Relaxed structures from a DFT study of interstitial F at the 1/2⟨110⟩ 60° dislocation in Al (Fm-3m)

They can include metastable forms and reference structures, such as a clean host or a free molecule. Learned potentials proposed many of the starting structures, and made any amorphous part.

The host after the guest has left (Al630), relaxed in PBEsol with the first 414 atoms held:
630
Lattice="43.3893 0 -0.7098 1.2841 27.7781 0.7352 0 0 8.5178" pbc="T T T"
Al 42.283 10.453 -0.291
Al 39.009 12.646 -0.262
Al 24.313 5.518 -0.17
Al 40.767 8.048 -0.192
Al 37.442 10.248 -0.186
Al 37.671 3.33 -0.068
Al 29.294 5.449 -0.14
Al 34.268 5.519 -0.109
Al 39.254 5.678 -0.104
Al 26.018 7.792 -0.125
Al 30.944 7.769 -0.119
Al 21.109 7.94 -0.125
Al 35.867 7.873 -0.133
Al 32.569 10.109 -0.125
Al 22.811 10.21 -0.08
Al 41.154 1.187 -0.003
Al 42.734 3.523 -0.03
Al 2.209 8.272 0.344
Al 3.698 10.674 0.251
Al 0.896 5.864 0.652
Al 2.873 1.386 0.794
Al 4.491 3.717 0.83
Al 44.328 24.488 0.819
Al 40.845 26.63 0.753
Al 41.233 19.77 0.943
Al 42.745 22.14 0.854
Al 8.019 1.49 0.991
Al 42.991 15.171 1.014
Al 18.273 1.177 1.109
Al 13.153 1.408 1.09
Al 9.747 3.768 1.118
Al 6.125 5.994 1.135
Al 41.42 12.756 1.096
Al 20.053 3.373 1.179
Al 14.944 3.61 1.175
Al 21.814 5.596 1.242
Al 43.195 8.152 1.166
Al 39.868 10.345 1.187
Al 35.153 3.246 1.332
Al 26.805 5.466 1.262
Al 31.78 5.468 1.298
Al 36.758 5.592 1.316
Al 16.768 5.804 1.251
Al 41.759 5.77 1.322
Al 11.492 6.012 1.274
Al 28.48 7.762 1.299
Al 33.406 7.808 1.298
Al 23.559 7.853 1.292
Al 18.676 8.045 1.302
Al 38.322 7.954 1.264
Al 13.914 8.303 1.338
Al 25.244 10.131 1.331
Al 35.008 10.167 1.269
Al 38.609 1.086 1.392
Al 40.196 3.424 1.367
Al 9.278 8.399 1.398
Al 20.391 10.314 1.353
Al 15.6 10.571 1.396
Al 22.07 12.585 1.393
Al 17.28 12.84 1.433
Al 10.841 10.766 1.463
Al 12.485 13.056 1.479
Al 18.94 15.113 1.468
Al 14.131 15.335 1.505
Al 9.285 15.421 1.545
Al 15.8 17.611 1.541
Al 2.543 26.828 1.519
Al 4.59 8.361 1.597
Al 6.091 10.733 1.584
Al 7.673 13.087 1.55
Al 4.438 15.35 1.617
Al 1.169 17.57 1.647
Al 6.042 17.709 1.586
Al 10.927 17.733 1.557
Al 2.744 19.945 1.594
Al 17.502 19.881 1.586
Al 12.593 20.028 1.586
Al 7.667 20.05 1.58
Al 4.342 22.299 1.57
Al 14.298 22.302 1.631
Al 9.317 22.37 1.6
Al 5.97 24.639 1.578
Al 7.621 26.969 1.622
Al 2.851 12.971 1.67
Al 16.026 24.549 1.694
Al 10.992 24.67 1.651
Al 12.698 26.944 1.728
Al 1.298 10.569 1.763
Al 17.784 26.762 1.766
Al 1.9 3.621 2.147
Al 0.314 1.288 2.159
Al 3.465 5.945 2.217
Al 41.802 24.394 2.223
Al 43.389 26.731 2.198
Al 5.437 1.463 2.298
Al 43.678 19.864 2.326
Al 7.12 3.751 2.441
Al 43.83 12.869 2.449
Al 42.132 17.473 2.403
Al 15.714 1.298 2.523
Al 10.59 1.477 2.476
Al 42.283 10.453 2.548
Al 40.58 15.061 2.495
Al 17.508 3.488 2.596
Al 12.357 3.721 2.583
Al 40.767 8.048 2.648
Al 39.009 12.646 2.577
Al 29.294 5.449 2.7
Al 24.312 5.518 2.669
Al 34.268 5.519 2.73
Al 19.304 5.694 2.663
Al 39.254 5.678 2.736
Al 14.176 5.92 2.684
Al 8.78 6.023 2.666
Al 26.018 7.792 2.714
Al 30.943 7.769 2.72
Al 21.109 7.94 2.714
Al 35.867 7.873 2.706
Al 16.274 8.166 2.736
Al 32.569 10.109 2.714
Al 37.442 10.248 2.653
Al 41.154 1.187 2.837
Al 37.671 3.33 2.771
Al 42.734 3.523 2.809
Al 11.592 8.408 2.785
Al 22.811 10.21 2.76
Al 17.988 10.436 2.791
Al 13.221 10.698 2.846
Al 19.672 12.708 2.832
Al 6.946 8.365 2.88
Al 8.466 10.761 2.934
Al 14.886 12.964 2.875
Al 10.078 13.096 2.929
Al 16.541 15.235 2.907
Al 11.711 15.399 2.942
Al 18.22 17.507 2.947
Al 5.264 13.044 3.023
Al 6.861 15.402 2.995
Al 3.602 17.651 3.031
Al 8.484 17.739 2.988
Al 13.367 17.689 2.969
Al 5.204 20.01 3.003
Al 15.051 19.967 3.008
Al 10.131 20.057 3.002
Al 1.852 22.226 2.984
Al 6.83 22.35 3.002
Al 11.806 22.353 3.037
Al 3.457 24.572 2.968
Al 8.481 24.676 3.034
Al 5.082 26.911 2.983
Al 3.698 10.674 3.091
Al 2.017 15.271 3.087
Al 16.796 22.224 3.058
Al 13.506 24.626 3.097
Al 10.161 26.978 3.105
Al 2.209 8.272 3.184
Al 15.237 26.868 3.173
Al 0.896 5.864 3.491
Al 2.873 1.386 3.633
Al 40.845 26.63 3.592
Al 4.491 3.717 3.669
Al 42.745 22.14 3.694
Al 44.328 24.488 3.658
Al 8.019 1.49 3.83
Al 41.233 19.77 3.782
Al 18.273 1.177 3.948
Al 13.153 1.408 3.929
Al 41.42 12.756 3.935
Al 42.991 15.171 3.853
Al 20.053 3.373 4.018
Al 14.944 3.61 4.014
Al 9.747 3.768 3.958
Al 6.125 5.994 3.974
Al 43.195 8.152 4.005
Al 39.868 10.345 4.027
Al 26.805 5.466 4.102
Al 31.78 5.468 4.137
Al 21.814 5.596 4.082
Al 16.768 5.804 4.09
Al 11.492 6.012 4.114
Al 28.48 7.762 4.138
Al 33.406 7.808 4.137
Al 23.559 7.853 4.131
Al 18.676 8.045 4.142
Al 38.322 7.954 4.104
Al 35.008 10.167 4.108
Al 38.609 1.086 4.231
Al 35.153 3.246 4.171
Al 40.196 3.424 4.206
Al 36.758 5.592 4.155
Al 41.759 5.77 4.161
Al 13.914 8.303 4.177
Al 9.278 8.399 4.238
Al 25.244 10.131 4.17
Al 20.391 10.314 4.192
Al 15.6 10.571 4.235
Al 22.07 12.585 4.233
Al 10.841 10.766 4.302
Al 17.28 12.84 4.272
Al 12.485 13.056 4.318
Al 18.94 15.113 4.308
Al 14.131 15.335 4.344
Al 4.59 8.361 4.436
Al 6.091 10.733 4.423
Al 7.673 13.087 4.389
Al 9.285 15.421 4.384
Al 15.8 17.611 4.38
Al 6.042 17.709 4.425
Al 10.927 17.733 4.397
Al 2.744 19.945 4.433
Al 17.502 19.881 4.426
Al 12.593 20.028 4.425
Al 7.667 20.05 4.419
Al 4.342 22.299 4.409
Al 9.317 22.37 4.44
Al 5.97 24.639 4.417
Al 2.543 26.828 4.358
Al 2.851 12.971 4.509
Al 4.438 15.35 4.456
Al 1.169 17.57 4.487
Al 14.298 22.302 4.47
Al 16.026 24.549 4.533
Al 10.992 24.67 4.49
Al 7.621 26.969 4.461
Al 1.298 10.569 4.602
Al 17.784 26.762 4.605
Al 12.698 26.944 4.567
Al 0.314 1.288 4.998
Al 1.9 3.621 4.986
Al 43.389 26.731 5.037
Al 5.437 1.463 5.137
Al 3.465 5.945 5.056
Al 41.802 24.394 5.062
Al 42.132 17.473 5.243
Al 43.678 19.864 5.165
Al 10.59 1.477 5.316
Al 7.12 3.751 5.281
Al 43.83 12.869 5.289
Al 40.58 15.061 5.334
Al 15.714 1.298 5.362
Al 17.508 3.488 5.436
Al 12.357 3.721 5.422
Al 42.283 10.453 5.387
Al 39.009 12.646 5.417
Al 29.294 5.449 5.539
Al 24.312 5.518 5.508
Al 19.304 5.694 5.502
Al 14.176 5.92 5.523
Al 8.78 6.023 5.506
Al 35.867 7.873 5.545
Al 40.767 8.048 5.487
Al 37.442 10.248 5.493
Al 37.671 3.33 5.61
Al 42.734 3.523 5.648
Al 34.268 5.519 5.57
Al 39.254 5.678 5.575
Al 26.018 7.792 5.553
Al 30.944 7.769 5.56
Al 21.109 7.94 5.553
Al 16.274 8.166 5.576
Al 11.592 8.408 5.624
Al 32.569 10.109 5.554
Al 22.811 10.21 5.599
Al 17.988 10.436 5.63
Al 41.154 1.187 5.676
Al 6.946 8.365 5.72
Al 13.221 10.698 5.685
Al 19.672 12.708 5.671
Al 14.886 12.964 5.714
Al 16.541 15.235 5.746
Al 8.466 10.761 5.773
Al 10.078 13.096 5.768
Al 6.861 15.402 5.835
Al 11.711 15.399 5.781
Al 18.22 17.507 5.787
Al 8.484 17.739 5.827
Al 13.367 17.689 5.809
Al 5.204 20.01 5.842
Al 15.051 19.967 5.847
Al 10.131 20.057 5.841
Al 1.852 22.226 5.823
Al 6.83 22.35 5.841
Al 3.457 24.572 5.807
Al 5.082 26.911 5.823
Al 3.698 10.674 5.93
Al 5.264 13.044 5.863
Al 2.017 15.271 5.926
Al 3.602 17.651 5.871
Al 16.796 22.224 5.897
Al 11.806 22.353 5.877
Al 13.506 24.626 5.936
Al 8.481 24.676 5.873
Al 10.161 26.978 5.945
Al 2.209 8.272 6.023
Al 15.237 26.868 6.012
Al 0.896 5.864 6.33
Al 40.845 26.63 6.432
Al 2.873 1.386 6.472
Al 4.491 3.717 6.508
Al 42.745 22.14 6.533
Al 44.328 24.488 6.497
Al 41.233 19.77 6.622
Al 8.019 1.49 6.669
Al 42.991 15.171 6.692
Al 18.273 1.177 6.787
Al 13.153 1.408 6.769
Al 9.747 3.768 6.797
Al 6.125 5.994 6.814
Al 43.195 8.152 6.845
Al 41.42 12.756 6.775
Al 20.053 3.373 6.858
Al 14.944 3.61 6.853
Al 26.805 5.466 6.941
Al 21.814 5.596 6.921
Al 16.768 5.804 6.929
Al 38.322 7.954 6.943
Al 35.008 10.167 6.948
Al 39.868 10.345 6.866
Al 35.153 3.246 7.01
Al 40.196 3.424 7.046
Al 31.78 5.468 6.976
Al 36.758 5.592 6.995
Al 41.759 5.77 7
Al 11.493 6.012 6.953
Al 28.48 7.762 6.977
Al 33.406 7.808 6.976
Al 23.559 7.853 6.971
Al 18.676 8.045 6.981
Al 13.914 8.303 7.016
Al 25.244 10.131 7.01
Al 20.391 10.314 7.032
Al 38.609 1.086 7.071
Al 9.278 8.399 7.077
Al 15.6 10.571 7.074
Al 10.841 10.766 7.142
Al 22.07 12.585 7.072
Al 17.28 12.84 7.112
Al 18.94 15.113 7.147
Al 7.673 13.087 7.228
Al 12.485 13.056 7.157
Al 14.131 15.335 7.183
Al 9.285 15.421 7.223
Al 15.8 17.611 7.219
Al 10.927 17.733 7.236
Al 4.342 22.299 7.248
Al 2.543 26.828 7.197
Al 4.59 8.361 7.275
Al 6.091 10.733 7.262
Al 2.851 12.971 7.348
Al 4.438 15.35 7.295
Al 1.169 17.57 7.326
Al 6.042 17.709 7.265
Al 2.744 19.945 7.273
Al 17.502 19.881 7.265
Al 12.593 20.028 7.264
Al 7.667 20.05 7.258
Al 14.298 22.302 7.31
Al 9.317 22.37 7.279
Al 5.97 24.639 7.256
Al 10.992 24.67 7.33
Al 7.621 26.969 7.301
Al 1.298 10.569 7.442
Al 16.026 24.549 7.372
Al 17.784 26.762 7.445
Al 12.698 26.944 7.406
Al 0.314 1.288 7.838
Al 1.9 3.621 7.826
Al 3.465 5.945 7.895
Al 41.802 24.394 7.901
Al 43.389 26.731 7.876
Al 5.437 1.463 7.977
Al 43.678 19.864 8.005
Al 7.12 3.751 8.12
Al 43.83 12.869 8.128
Al 42.132 17.473 8.082
Al 15.714 1.298 8.202
Al 10.59 1.477 8.155
Al 40.58 15.061 8.174
Al 17.508 3.488 8.275
Al 12.357 3.721 8.262
Al 19.304 5.694 8.341
Al 8.78 6.023 8.345
Al 14.176 5.92 8.362
Al 16.274 8.166 8.415
Al 11.592 8.408 8.464
Al 17.988 10.436 8.47
Al 13.221 10.698 8.524
Al 19.672 12.708 8.511
Al 6.946 8.365 8.559
Al 8.466 10.761 8.613
Al 14.886 12.964 8.553
Al 10.078 13.096 8.607
Al 16.541 15.235 8.586
Al 11.711 15.399 8.621
Al 18.22 17.507 8.626
Al 13.367 17.689 8.648
Al 3.457 24.572 8.647
Al 5.264 13.044 8.702
Al 6.861 15.402 8.674
Al 3.602 17.651 8.71
Al 8.484 17.739 8.667
Al 5.204 20.01 8.681
Al 15.051 19.967 8.687
Al 10.131 20.057 8.68
Al 1.852 22.226 8.663
Al 16.796 22.224 8.737
Al 6.83 22.35 8.681
Al 11.806 22.353 8.716
Al 8.481 24.676 8.713
Al 5.082 26.911 8.662
Al 2.017 15.271 8.766
Al 13.506 24.626 8.776
Al 10.161 26.978 8.784
Al 15.237 26.868 8.852
Al 25.913 0.876 -0.267
Al 20.826 1.059 -0.305
Al 30.99 0.85 -0.162
Al 27.618 3.149 -0.191
Al 22.584 3.272 -0.233
Al 34.174 12.468 -0.155
Al 36.067 0.99 -0.058
Al 32.64 3.18 -0.118
Al 27.685 10.086 -0.096
Al 29.326 12.398 -0.083
Al 30.939 14.732 -0.088
Al 24.48 12.485 -0.044
Al 26.127 14.764 -0.017
Al 29.335 19.42 0.064
Al 27.117 21.808 0.187
Al 32.485 21.825 0.325
Al 28.863 24.052 0.343
Al 23.667 24.211 0.287
Al 25.458 26.412 0.371
Al 30.591 26.329 0.469
Al 34.118 24.101 0.628
Al 35.737 26.432 0.666
Al 37.713 21.954 0.808
Al 39.265 24.295 0.781
Al 39.718 17.365 1.043
Al 23.373 0.953 1.127
Al 38.171 14.949 1.142
Al 36.403 19.545 1.119
Al 28.449 0.841 1.194
Al 25.104 3.194 1.203
Al 36.594 12.546 1.214
Al 34.914 17.144 1.211
Al 33.528 0.907 1.316
Al 30.13 3.143 1.265
Al 30.127 10.079 1.312
Al 31.751 12.417 1.305
Al 33.348 14.775 1.278
Al 26.901 12.42 1.358
Al 28.534 14.723 1.373
Al 23.725 14.856 1.426
Al 30.146 17.058 1.368
Al 31.666 19.454 1.422
Al 25.391 17.122 1.455
Al 20.624 17.385 1.51
Al 27.021 19.411 1.516
Al 22.339 19.655 1.564
Al 29.829 21.796 1.634
Al 24.433 21.9 1.617
Al 19.307 22.127 1.638
Al 26.254 24.099 1.718
Al 21.103 24.333 1.704
Al 28.021 26.343 1.824
Al 22.896 26.523 1.778
Al 31.49 24.068 1.858
Al 33.173 26.356 2
Al 35.143 21.874 2.078
Al 38.295 26.53 2.141
Al 36.709 24.197 2.152
Al 40.24 22.048 2.268
Al 38.806 19.665 2.426
Al 20.826 1.059 2.534
Al 37.313 17.248 2.539
Al 25.913 0.876 2.572
Al 27.618 3.15 2.649
Al 22.584 3.272 2.606
Al 35.761 14.847 2.632
Al 30.989 0.85 2.677
Al 32.64 3.179 2.722
Al 27.685 10.086 2.743
Al 34.174 12.468 2.684
Al 32.521 17.086 2.718
Al 34.022 19.457 2.706
Al 36.067 0.99 2.781
Al 29.326 12.398 2.756
Al 24.48 12.485 2.796
Al 30.939 14.732 2.752
Al 26.127 14.764 2.822
Al 27.771 17.053 2.838
Al 21.332 14.981 2.868
Al 23.012 17.25 2.905
Al 29.335 19.42 2.903
Al 24.699 19.518 2.963
Al 19.935 19.776 2.998
Al 27.117 21.808 3.026
Al 21.843 22.017 3.05
Al 23.667 24.21 3.126
Al 18.557 24.448 3.121
Al 32.485 21.825 3.164
Al 28.863 24.052 3.182
Al 25.458 26.412 3.21
Al 20.337 26.644 3.192
Al 30.591 26.329 3.309
Al 34.118 24.101 3.467
Al 35.737 26.432 3.505
Al 37.713 21.954 3.647
Al 39.265 24.295 3.62
Al 39.718 17.365 3.883
Al 28.449 0.842 4.033
Al 23.373 0.953 3.966
Al 25.104 3.194 4.042
Al 38.171 14.949 3.981
Al 36.403 19.545 3.958
Al 30.13 3.143 4.105
Al 31.751 12.417 4.145
Al 36.594 12.546 4.054
Al 33.348 14.775 4.117
Al 34.914 17.144 4.051
Al 33.528 0.907 4.155
Al 30.127 10.079 4.152
Al 26.901 12.42 4.198
Al 28.534 14.723 4.212
Al 30.146 17.058 4.207
Al 23.725 14.856 4.266
Al 25.391 17.122 4.294
Al 20.624 17.385 4.349
Al 31.666 19.454 4.261
Al 27.021 19.411 4.355
Al 22.338 19.655 4.404
Al 29.829 21.796 4.473
Al 24.433 21.9 4.456
Al 19.306 22.127 4.477
Al 21.103 24.333 4.543
Al 26.254 24.099 4.557
Al 22.896 26.523 4.617
Al 31.49 24.068 4.697
Al 28.021 26.343 4.663
Al 33.173 26.356 4.84
Al 35.143 21.874 4.917
Al 36.709 24.197 4.991
Al 38.296 26.53 4.98
Al 40.24 22.048 5.108
Al 38.806 19.665 5.265
Al 25.913 0.876 5.411
Al 20.826 1.059 5.373
Al 22.584 3.271 5.446
Al 37.313 17.248 5.378
Al 30.99 0.85 5.516
Al 27.618 3.149 5.488
Al 34.174 12.468 5.523
Al 35.761 14.847 5.471
Al 34.022 19.457 5.546
Al 36.067 0.99 5.62
Al 32.64 3.179 5.561
Al 27.684 10.086 5.582
Al 29.326 12.398 5.595
Al 24.48 12.485 5.635
Al 30.939 14.732 5.591
Al 32.521 17.086 5.557
Al 26.127 14.764 5.661
Al 21.332 14.981 5.707
Al 27.771 17.053 5.677
Al 23.012 17.25 5.744
Al 29.335 19.42 5.742
Al 24.699 19.518 5.802
Al 19.936 19.776 5.838
Al 27.117 21.808 5.865
Al 21.843 22.017 5.889
Al 32.485 21.825 6.003
Al 28.863 24.052 6.021
Al 23.667 24.21 5.965
Al 18.557 24.448 5.961
Al 25.458 26.412 6.05
Al 20.337 26.644 6.031
Al 30.591 26.329 6.148
Al 34.118 24.101 6.307
Al 35.737 26.432 6.344
Al 37.713 21.954 6.486
Al 39.265 24.295 6.459
Al 39.718 17.365 6.722
Al 23.373 0.953 6.806
Al 38.171 14.949 6.821
Al 36.403 19.545 6.798
Al 28.449 0.842 6.873
Al 30.13 3.143 6.944
Al 25.104 3.194 6.881
Al 36.594 12.546 6.893
Al 34.914 17.144 6.89
Al 33.528 0.907 6.994
Al 30.127 10.079 6.991
Al 26.901 12.42 7.037
Al 31.751 12.417 6.984
Al 33.348 14.775 6.957
Al 30.146 17.058 7.046
Al 28.534 14.723 7.051
Al 23.725 14.856 7.105
Al 25.391 17.122 7.134
Al 31.666 19.454 7.1
Al 20.624 17.385 7.188
Al 27.021 19.412 7.195
Al 22.339 19.655 7.243
Al 29.83 21.796 7.313
Al 24.434 21.901 7.296
Al 19.306 22.127 7.317
Al 26.254 24.1 7.396
Al 21.102 24.333 7.383
Al 31.49 24.068 7.537
Al 28.021 26.343 7.502
Al 22.896 26.523 7.456
Al 33.173 26.356 7.679
Al 35.143 21.874 7.757
Al 36.709 24.197 7.83
Al 38.296 26.53 7.819
Al 40.24 22.048 7.947
Al 38.806 19.665 8.104
Al 37.313 17.248 8.217
Al 35.761 14.847 8.31
Al 32.521 17.086 8.396
Al 34.022 19.457 8.385
Al 21.332 14.981 8.546
Al 27.771 17.053 8.517
Al 23.012 17.25 8.583
Al 24.699 19.518 8.642
Al 19.936 19.776 8.677
Al 21.843 22.017 8.728
Al 18.557 24.448 8.8
Al 20.337 26.644 8.87

The defect in the perfect supercell (Al243F), relaxed in PBEsol with the first 33 atoms held:
244
Lattice="22.1298 0 1.4196 12.2943 20.8642 1.4196 0 0 8.5178" pbc="T T T"
Al 7.377 6.955 1.42
Al 9.016 9.273 1.42
Al 15.573 11.591 1.42
Al 8.196 4.637 2.839
Al 6.557 9.273 2.839
Al 11.475 9.273 2.839
Al 26.228 9.273 2.839
Al 22.949 11.591 2.839
Al 19.671 13.91 2.839
Al 7.377 6.955 4.259
Al 9.016 9.273 4.259
Al 15.573 11.591 4.259
Al 25.408 11.591 4.259
Al 22.13 13.91 4.259
Al 8.196 4.637 5.679
Al 6.557 9.273 5.679
Al 11.475 9.273 5.679
Al 26.228 9.273 5.679
Al 22.949 11.591 5.679
Al 19.671 13.91 5.679
Al 7.377 6.955 7.098
Al 9.016 9.273 7.098
Al 15.573 11.591 7.098
Al 25.408 11.591 7.098
Al 22.13 13.91 7.098
Al 8.196 4.637 8.518
Al 6.557 9.273 8.518
Al 11.475 9.273 8.518
Al 26.228 9.273 8.518
Al 22.949 11.591 8.518
Al 19.671 13.91 8.518
Al 25.408 11.591 9.937
Al 22.13 13.91 9.937
Al 2.477 0 1.414
Al 7.377 0.001 1.419
F 18.835 0.589 1.418
Al 4.1 2.322 1.417
Al 9.014 2.322 1.42
Al 13.918 2.316 1.418
Al 18.861 2.609 1.421
Al 5.74 4.641 1.419
Al 10.655 4.637 1.418
Al 15.566 4.646 1.418
Al 12.295 6.956 1.419
Al 17.205 6.987 1.419
Al 13.933 9.271 1.419
Al 10.652 11.587 1.42
Al 12.296 13.898 1.421
Al 13.942 16.216 1.419
Al 12.307 20.856 1.419
Al 4.931 0.003 2.834
Al 9.822 0 2.842
Al 1.645 2.326 2.837
Al 6.557 2.325 2.839
Al 11.47 2.32 2.84
Al 16.392 2.315 2.832
Al 21.305 2.324 2.842
Al 3.281 4.643 2.84
Al 13.108 4.638 2.838
Al 22.954 4.639 2.844
Al 4.918 6.959 2.84
Al 9.837 6.954 2.838
Al 14.75 6.956 2.839
Al 19.679 6.986 2.847
Al 24.591 6.959 2.842
Al 16.389 9.282 2.842
Al 21.316 9.28 2.841
Al 8.192 11.59 2.837
Al 13.114 11.584 2.838
Al 18.033 11.596 2.839
Al 27.862 11.591 2.839
Al 9.83 13.906 2.838
Al 14.757 13.903 2.838
Al 24.584 13.9 2.837
Al 29.502 13.909 2.839
Al 11.481 16.21 2.835
Al 16.398 16.223 2.841
Al 21.305 16.226 2.838
Al 26.206 16.2 2.838
Al 31.139 16.234 2.839
Al 13.133 18.533 2.841
Al 18.034 18.543 2.838
Al 22.936 18.542 2.838
Al 27.794 18.484 2.838
Al 32.798 18.542 2.837
Al 29.232 20.759 2.838
Al 24.552 20.859 2.838
Al 18.013 4.718 2.868
Al 2.512 0 4.258
Al 7.374 0.004 4.258
Al 4.106 2.328 4.258
Al 9.012 2.323 4.259
Al 13.933 2.318 4.261
Al 18.87 2.314 4.253
Al 5.741 4.644 4.259
Al 10.654 4.639 4.258
Al 15.57 4.635 4.264
Al 20.495 4.649 4.262
Al 12.291 6.955 4.259
Al 17.204 6.981 4.271
Al 22.136 6.961 4.259
Al 13.931 9.273 4.261
Al 18.854 9.286 4.261
Al 23.773 9.276 4.257
Al 10.652 11.586 4.261
Al 20.493 11.596 4.26
Al 12.299 13.892 4.256
Al 17.214 13.908 4.258
Al 27.043 13.905 4.26
Al 13.945 16.211 4.259
Al 18.852 16.225 4.259
Al 23.76 16.22 4.259
Al 28.682 16.224 4.259
Al 15.589 18.537 4.255
Al 20.485 18.544 4.258
Al 25.375 18.53 4.265
Al 30.314 18.553 4.262
Al 12.378 20.85 4.289
Al 26.959 20.849 4.283
Al 32.111 20.763 4.453
Al 4.932 0.004 5.683
Al 9.818 0.001 5.678
Al 1.643 2.328 5.681
Al 6.558 2.323 5.678
Al 11.469 2.323 5.679
Al 16.409 2.308 5.678
Al 21.322 2.324 5.678
Al 3.282 4.644 5.677
Al 13.11 4.642 5.679
Al 18.037 4.633 5.678
Al 22.956 4.641 5.679
Al 4.918 6.959 5.677
Al 9.833 6.957 5.679
Al 14.747 6.955 5.678
Al 19.671 6.965 5.679
Al 24.589 6.959 5.678
Al 16.387 9.287 5.678
Al 21.316 9.28 5.676
Al 8.191 11.59 5.68
Al 13.115 11.583 5.679
Al 18.029 11.597 5.679
Al 27.861 11.588 5.681
Al 9.83 13.9 5.679
Al 14.757 13.9 5.678
Al 24.586 13.905 5.68
Al 29.504 13.904 5.679
Al 11.493 16.178 5.678
Al 16.397 16.221 5.677
Al 21.306 16.226 5.679
Al 26.221 16.221 5.678
Al 31.141 16.219 5.677
Al 13.155 18.512 5.679
Al 18.037 18.545 5.677
Al 22.932 18.54 5.682
Al 27.852 18.537 5.681
Al 32.827 18.471 5.712
Al 29.516 20.848 5.672
Al 24.557 20.861 5.689
Al 2.476 0.001 7.104
Al 7.375 0.002 7.1
Al 4.1 2.323 7.101
Al 9.013 2.324 7.099
Al 13.932 2.318 7.096
Al 18.872 2.313 7.103
Al 5.739 4.641 7.098
Al 10.655 4.639 7.1
Al 15.572 4.633 7.091
Al 20.495 4.648 7.096
Al 12.291 6.954 7.097
Al 17.205 6.98 7.085
Al 22.137 6.962 7.099
Al 13.932 9.271 7.096
Al 18.854 9.285 7.095
Al 23.774 9.278 7.098
Al 10.653 11.587 7.098
Al 20.493 11.596 7.097
Al 12.296 13.89 7.101
Al 17.215 13.908 7.098
Al 27.041 13.907 7.099
Al 13.946 16.21 7.098
Al 18.852 16.225 7.096
Al 23.765 16.223 7.098
Al 28.683 16.222 7.098
Al 15.591 18.537 7.101
Al 20.483 18.544 7.098
Al 25.398 18.537 7.098
Al 30.324 18.533 7.098
Al 12.379 20.848 7.067
Al 31.998 20.842 7.097
Al 27.049 20.856 7.098
Al 4.927 0.003 8.519
Al 9.824 0.001 8.515
Al 1.632 2.319 8.517
Al 6.559 2.324 8.518
Al 11.47 2.319 8.516
Al 16.39 2.315 8.525
Al 21.304 2.326 8.515
Al 3.278 4.639 8.518
Al 13.109 4.636 8.517
Al 22.955 4.64 8.514
Al 18.017 4.72 8.488
Al 4.918 6.957 8.518
Al 9.836 6.953 8.519
Al 14.752 6.956 8.516
Al 19.678 6.988 8.509
Al 24.59 6.957 8.516
Al 16.391 9.282 8.516
Al 21.316 9.283 8.517
Al 8.193 11.59 8.519
Al 13.114 11.584 8.52
Al 18.033 11.595 8.518
Al 27.861 11.59 8.518
Al 9.832 13.906 8.521
Al 14.757 13.903 8.52
Al 24.587 13.905 8.517
Al 29.501 13.904 8.518
Al 11.481 16.21 8.524
Al 16.399 16.222 8.518
Al 21.305 16.226 8.518
Al 26.22 16.22 8.517
Al 31.142 16.219 8.518
Al 13.133 18.531 8.515
Al 18.035 18.545 8.519
Al 22.935 18.541 8.515
Al 27.852 18.536 8.514
Al 32.828 18.471 8.485
Al 24.558 20.861 8.506
Al 29.515 20.85 8.523
Al 32.111 20.76 9.741
Al 20.532 4.722 9.938
Al 22.151 6.98 9.938
Al 18.856 9.283 9.938
Al 23.775 9.281 9.939
Al 20.492 11.594 9.937
Al 17.215 13.91 9.938
Al 27.044 13.904 9.934
Al 18.849 16.226 9.938
Al 23.761 16.219 9.935
Al 28.682 16.221 9.935
Al 15.581 18.541 9.938
Al 20.486 18.543 9.937
Al 25.376 18.53 9.929
Al 30.314 18.553 9.931
Al 26.96 20.852 9.909
